Relaxed structures: Ag(001) on BeAl2O4(101) (olivine structure)

The metal film is strained to fit the substrate, and the learned potential PET-MAD placed it. DFT then relaxed the substrate's upper half and the film's two nearest planes, with the rest of the film rigid.

The interface (52 Ag, 48 Al, 24 Be and 96 O atoms), relaxed in r2SCAN+rVV10:
220
Lattice="-10.3725 0 0 0 -10.9279 0 0 0 30.7997" pbc="T T F"
Be -4.685 -9.561 5.5
Be -4.685 -4.097 5.5
O -4.823 -8.156 5.797
O -4.823 -5.501 5.797
O -4.823 -2.692 5.797
O -4.823 -0.037 5.797
O -9.052 -9.562 6.188
Be -7.535 -9.561 6.229
O -9.594 -6.83 6.244
O -9.052 -4.098 6.188
Be -7.535 -4.097 6.229
O -9.594 -1.366 6.244
Al -5.936 -6.829 6.508
Al -5.936 -1.365 6.508
O -2.63 -6.829 6.742
O -2.63 -1.365 6.742
Al -0.918 -6.83 6.787
Al -0.918 -1.366 6.787
O -7.116 -10.906 6.949
O -7.116 -8.217 6.95
O -7.116 -5.442 6.949
O -7.116 -2.753 6.95
O -2.621 -9.561 6.972
O -2.621 -4.097 6.972
Al -9.011 -8.184 7.374
Al -3.685 -8.18 7.412
Al -9.011 -5.476 7.374
Al -3.685 -5.478 7.411
Al -9.011 -2.72 7.374
Al -3.685 -2.716 7.412
Al -9.011 -0.012 7.374
Al -3.685 -0.014 7.411
O -0.466 -8.136 7.964
O -4.872 -6.829 7.986
O -0.466 -5.524 7.964
O -0.466 -2.672 7.964
O -4.872 -1.365 7.986
O -0.466 -0.06 7.964
O -4.85 -9.561 8.235
O -4.85 -4.097 8.235
Al -6.643 -9.561 8.639
Al -1.513 -9.562 8.574
Al -6.643 -4.097 8.639
Al -1.513 -4.098 8.574
O -8.539 -9.562 8.664
O -8.539 -4.098 8.664
O -8.842 -6.83 8.751
O -8.842 -1.366 8.751
Be -0.083 -6.83 8.95
Be -0.083 -1.366 8.95
O -2.877 -10.846 9.176
O -2.877 -8.277 9.176
O -2.877 -5.382 9.176
O -2.877 -2.813 9.176
Be -5.576 -6.829 9.389
Be -5.576 -1.365 9.389
Be -3.826 -9.561 9.554
Be -3.826 -4.097 9.554
O -6.537 -8.099 9.787
O -6.537 -5.56 9.787
O -6.537 -2.635 9.787
O -6.537 -0.096 9.787
Be -9.226 -9.562 10.092
Be -9.226 -4.098 10.092
O -0.539 -9.562 10.186
O -0.539 -4.098 10.186
O -0.815 -6.83 10.292
O -0.815 -1.366 10.292
Al -7.964 -6.83 10.407
Al -2.761 -6.83 10.375
Al -7.964 -1.366 10.407
Al -2.761 -1.366 10.375
O -4.587 -6.83 10.731
O -4.587 -1.366 10.731
O -4.471 -9.562 10.991
O -4.471 -4.098 10.991
O -8.955 -10.843 11.11
O -8.955 -8.281 11.11
O -8.955 -5.379 11.11
O -8.955 -2.817 11.11
Al -5.639 -8.196 11.482
Al -0.453 -8.196 11.482
Al -5.639 -5.464 11.482
Al -0.453 -5.464 11.482
Al -5.639 -2.732 11.482
Al -0.453 -2.732 11.482
Al -5.639 0 11.482
Al -0.453 0 11.482
O -2.325 -8.111 11.879
O -2.324 -5.548 11.88
O -2.325 -2.647 11.882
O -2.326 -0.085 11.88
O -6.8 -6.83 11.972
O -6.799 -1.365 11.972
O -6.691 -9.562 12.23
O -6.691 -4.098 12.226
Al -8.517 -9.559 12.598
Al -3.322 -9.562 12.563
Al -8.517 -4.1 12.595
Al -3.32 -4.098 12.565
O -0.092 -9.562 12.68
O -0.093 -4.098 12.681
O -0.366 -6.829 12.789
O -0.368 -1.366 12.789
Be -2.047 -6.83 12.876
Be -2.05 -1.365 12.878
O -4.738 -10.834 13.185
O -4.738 -8.291 13.18
O -4.736 -5.371 13.178
O -4.736 -2.826 13.182
Be -7.458 -6.83 13.407
Be -7.458 -1.364 13.404
Be -5.707 -9.561 13.573
Be -5.704 -4.1 13.561
O -8.408 -8.114 13.791
O -8.409 -5.546 13.787
O -8.408 -2.649 13.781
O -8.409 -0.08 13.788
Be -0.808 -9.564 14.034
Be -0.81 -4.098 14.036
O -2.435 -9.566 14.217
O -2.433 -4.096 14.227
O -2.722 -6.829 14.306
O -2.724 -1.363 14.314
Al -9.772 -6.83 14.407
Al -4.636 -6.832 14.35
Al -9.774 -1.366 14.403
Al -4.636 -1.365 14.358
O -6.437 -6.827 14.72
O -6.438 -1.366 14.721
O -6.403 -4.1 14.948
O -0.452 -10.858 15.035
O -6.409 -9.561 14.967
O -0.454 -8.265 15.032
O -0.454 -5.393 15.04
O -0.452 -2.801 15.036
Al -7.591 -2.733 15.542
Al -2.288 -10.921 15.57
Al -7.588 -8.187 15.57
Al -2.29 -8.208 15.553
Al -7.587 -5.466 15.557
Al -2.282 -5.461 15.569
Al -2.281 -2.728 15.565
Al -7.603 0.001 15.555
O -4.144 -8.159 15.98
O -8.697 -6.825 15.979
O -4.138 -5.504 15.981
O -4.134 -2.686 16.001
O -8.701 -1.372 15.971
O -4.144 -0.042 16.01
Al -10.368 -9.558 16.238
O -8.645 -9.556 16.229
Al -10.354 -4.096 16.237
O -8.637 -4.096 16.21
Al -5.312 -9.562 16.419
Al -5.298 -4.092 16.389
O -1.745 -9.561 16.744
O -2.19 -6.843 16.785
O -1.733 -4.092 16.755
O -2.171 -1.36 16.805
Be -3.759 -6.84 16.862
Be -3.748 -1.363 16.918
O -6.481 -10.913 17.086
O -6.438 -8.186 17.087
O -6.451 -5.431 17.088
O -6.471 -2.777 17.08
Be -6.16 -6.8 17.621
Be -6.253 -1.387 17.568
Ag -0.975 -0.916 18.916
Ag -1.696 -7.545 18.994
Ag -2.575 -3.523 19.015
Ag -8.981 -2.538 19.042
Ag -3.326 -10.126 19.098
Ag -9.765 -9.296 19.136
Ag -0.124 -5.046 19.14
Ag -8.285 -6.802 19.157
Ag -4.201 -5.985 19.212
Ag -6.619 -4.203 19.189
Ag -7.413 -10.881 19.262
Ag -4.743 -1.707 19.32
Ag -5.67 -8.455 19.37
Ag -0.565 -2.97 21.032
Ag -9.419 -0.497 21.047
Ag -5.316 -10.556 21.137
Ag -1.349 -9.707 21.052
Ag -7.785 -8.84 21.147
Ag -3.644 -8.03 21.113
Ag -10.204 -7.19 21.093
Ag -6.21 -6.303 21.115
Ag -2.145 -5.479 21.089
Ag -8.565 -4.632 21.107
Ag -4.523 -3.844 21.098
Ag -6.963 -2.131 21.082
Ag -2.819 -1.285 21.129
Ag -3.35 -10.118 23.078
Ag -9.733 -9.278 23.078
Ag -5.743 -8.437 23.078
Ag -1.754 -7.596 23.078
Ag -8.137 -6.756 23.078
Ag -4.148 -5.915 23.078
Ag -0.158 -5.075 23.078
Ag -6.541 -4.234 23.078
Ag -2.552 -3.393 23.078
Ag -8.935 -2.553 23.078
Ag -4.946 -1.712 23.078
Ag -0.956 -0.872 23.078
Ag -7.339 -0.031 23.078
Ag -5.344 -10.539 25.115
Ag -1.355 -9.698 25.115
Ag -7.738 -8.857 25.115
Ag -3.749 -8.017 25.115
Ag -10.132 -7.176 25.115
Ag -6.142 -6.335 25.115
Ag -2.153 -5.495 25.115
Ag -8.536 -4.654 25.115
Ag -4.547 -3.814 25.115
Ag -0.557 -2.973 25.115
Ag -6.94 -2.132 25.115
Ag -2.951 -1.292 25.115
Ag -9.334 -0.451 25.115

The substrate's slab alone (48 Al, 24 Be and 96 O atoms), relaxed in r2SCAN+rVV10:
168
Lattice="-10.3725 0 0 0 -10.9279 0 0 0 30.7997" pbc="T T F"
Be -4.685 -9.561 5.5
Be -4.685 -4.097 5.5
O -4.823 -8.156 5.797
O -4.823 -5.501 5.797
O -4.823 -2.692 5.797
O -4.823 -0.037 5.797
O -9.052 -9.562 6.188
Be -7.535 -9.561 6.229
O -9.594 -6.83 6.244
O -9.052 -4.098 6.188
Be -7.535 -4.097 6.229
O -9.594 -1.366 6.244
Al -5.936 -6.829 6.507
Al -5.936 -1.365 6.507
O -2.63 -6.829 6.742
O -2.63 -1.365 6.742
Al -0.918 -6.83 6.787
Al -0.918 -1.366 6.787
O -7.116 -10.906 6.949
O -7.116 -8.217 6.95
O -7.116 -5.442 6.949
O -7.116 -2.753 6.95
O -2.621 -9.561 6.972
O -2.621 -4.097 6.972
Al -9.011 -8.184 7.374
Al -3.685 -8.18 7.412
Al -9.011 -5.476 7.374
Al -3.685 -5.478 7.411
Al -9.011 -2.72 7.374
Al -3.685 -2.716 7.412
Al -9.011 -0.012 7.374
Al -3.685 -0.014 7.411
O -0.466 -8.136 7.964
O -4.872 -6.829 7.986
O -0.466 -5.524 7.964
O -0.466 -2.672 7.964
O -4.872 -1.365 7.986
O -0.466 -0.06 7.964
O -4.85 -9.561 8.235
O -4.85 -4.097 8.235
Al -6.643 -9.561 8.639
Al -1.513 -9.562 8.574
Al -6.643 -4.097 8.639
Al -1.513 -4.098 8.574
O -8.539 -9.562 8.664
O -8.539 -4.098 8.664
O -8.842 -6.83 8.751
O -8.842 -1.366 8.751
Be -0.083 -6.83 8.95
Be -0.083 -1.366 8.95
O -2.877 -10.846 9.176
O -2.877 -8.277 9.176
O -2.877 -5.382 9.176
O -2.877 -2.813 9.176
Be -5.576 -6.829 9.389
Be -5.576 -1.365 9.389
Be -3.826 -9.561 9.554
Be -3.826 -4.097 9.554
O -6.537 -8.099 9.787
O -6.537 -5.56 9.787
O -6.537 -2.635 9.787
O -6.537 -0.096 9.787
Be -9.226 -9.562 10.092
Be -9.226 -4.098 10.092
O -0.539 -9.562 10.186
O -0.539 -4.098 10.186
O -0.815 -6.83 10.292
O -0.815 -1.366 10.292
Al -7.964 -6.83 10.407
Al -2.761 -6.83 10.375
Al -7.964 -1.366 10.407
Al -2.761 -1.366 10.375
O -4.587 -6.83 10.731
O -4.587 -1.366 10.731
O -4.471 -9.562 10.991
O -4.471 -4.098 10.991
O -8.955 -10.843 11.11
O -8.955 -8.281 11.11
O -8.955 -5.379 11.11
O -8.955 -2.817 11.11
Al -5.639 -8.196 11.482
Al -0.453 -8.196 11.482
Al -5.639 -5.464 11.482
Al -0.453 -5.464 11.482
Al -5.639 -2.732 11.482
Al -0.453 -2.732 11.482
Al -5.639 0 11.482
Al -0.453 0 11.482
O -2.326 -8.111 11.882
O -2.326 -5.549 11.881
O -2.326 -2.647 11.882
O -2.326 -0.085 11.881
O -6.797 -6.83 11.974
O -6.797 -1.366 11.974
O -6.691 -9.562 12.234
O -6.691 -4.098 12.234
Al -8.517 -9.562 12.592
Al -3.318 -9.562 12.571
Al -8.517 -4.098 12.592
Al -3.318 -4.098 12.571
O -0.09 -9.562 12.673
O -0.09 -4.098 12.673
O -0.362 -6.83 12.779
O -0.362 -1.366 12.779
Be -2.051 -6.83 12.885
Be -2.051 -1.367 12.885
O -4.743 -10.832 13.182
O -4.743 -8.293 13.182
O -4.743 -5.368 13.182
O -4.743 -2.829 13.182
Be -7.448 -6.83 13.411
Be -7.448 -1.366 13.411
Be -5.704 -9.562 13.579
Be -5.704 -4.098 13.579
O -8.398 -8.114 13.788
O -8.398 -5.546 13.788
O -8.398 -2.651 13.788
O -8.398 -0.082 13.788
Be -0.825 -9.562 14.017
Be -0.825 -4.098 14.017
O -2.438 -9.562 14.226
O -2.438 -4.098 14.226
Al -4.634 -6.83 14.331
O -2.739 -6.83 14.312
Al -4.634 -1.366 14.331
O -2.739 -1.367 14.312
Al -9.764 -6.83 14.392
Al -9.764 -1.366 14.392
O -6.428 -6.83 14.732
O -6.428 -1.366 14.732
O -0.439 -10.868 15.002
O -6.405 -9.562 14.983
O -0.439 -8.256 15.002
O -0.439 -5.404 15.002
O -6.405 -4.098 14.983
O -0.439 -2.792 15.002
Al -7.592 -10.914 15.556
Al -2.265 -10.916 15.6
Al -7.592 -8.211 15.556
Al -2.265 -8.209 15.6
Al -2.265 -5.452 15.6
Al -7.592 -5.45 15.556
Al -7.592 -2.747 15.556
Al -2.265 -2.745 15.6
O -4.161 -8.175 16.027
O -8.659 -6.83 15.992
O -4.161 -5.486 16.026
O -4.161 -2.711 16.027
O -8.659 -1.367 15.992
O -4.161 -0.022 16.026
Al -10.357 -9.562 16.178
O -8.646 -9.562 16.224
Al -10.357 -4.098 16.178
O -8.646 -4.098 16.224
Al -5.342 -9.563 16.463
Al -5.342 -4.099 16.463
O -1.679 -9.562 16.728
Be -3.74 -6.831 16.744
O -1.679 -4.098 16.728
Be -3.74 -1.367 16.744
O -2.223 -6.83 16.785
O -2.223 -1.367 16.785
O -6.458 -10.892 17.171
O -6.458 -8.234 17.171
O -6.458 -5.428 17.171
O -6.458 -2.77 17.171
Be -6.588 -6.831 17.471
Be -6.588 -1.367 17.471

The strained film alone (52 Ag atoms), relaxed in r2SCAN+rVV10:
52
Lattice="-10.3725 0 0 0 -10.9279 0 0 0 30.7997" pbc="T T F"
Ag -8.352 -10.301 19.818
Ag -4.363 -9.461 19.818
Ag -0.373 -8.62 19.818
Ag -6.756 -7.78 19.818
Ag -2.767 -6.939 19.818
Ag -9.15 -6.098 19.818
Ag -5.161 -5.258 19.818
Ag -1.171 -4.417 19.818
Ag -7.554 -3.577 19.818
Ag -3.565 -2.736 19.818
Ag -9.948 -1.895 19.818
Ag -5.959 -1.055 19.818
Ag -1.969 -0.214 19.818
Ag -10.346 -10.721 21.75
Ag -6.357 -9.88 21.75
Ag -2.367 -9.04 21.75
Ag -8.75 -8.199 21.75
Ag -4.761 -7.359 21.75
Ag -0.772 -6.518 21.75
Ag -7.155 -5.677 21.75
Ag -3.165 -4.837 21.75
Ag -9.548 -3.996 21.75
Ag -5.559 -3.156 21.75
Ag -1.57 -2.315 21.75
Ag -7.953 -1.474 21.75
Ag -3.963 -0.634 21.75
Ag -8.349 -10.298 23.724
Ag -4.359 -9.458 23.724
Ag -0.37 -8.617 23.724
Ag -6.753 -7.776 23.724
Ag -2.764 -6.936 23.724
Ag -9.147 -6.095 23.724
Ag -5.157 -5.255 23.724
Ag -1.168 -4.414 23.724
Ag -7.551 -3.573 23.724
Ag -3.562 -2.733 23.724
Ag -9.945 -1.892 23.724
Ag -5.955 -1.052 23.724
Ag -1.966 -0.211 23.724
Ag -10.344 -10.719 25.762
Ag -6.354 -9.878 25.762
Ag -2.365 -9.037 25.762
Ag -8.748 -8.197 25.762
Ag -4.758 -7.356 25.762
Ag -0.769 -6.515 25.762
Ag -7.152 -5.675 25.762
Ag -3.163 -4.834 25.762
Ag -9.546 -3.994 25.762
Ag -5.556 -3.153 25.762
Ag -1.567 -2.312 25.762
Ag -7.95 -1.472 25.762
Ag -3.961 -0.631 25.762
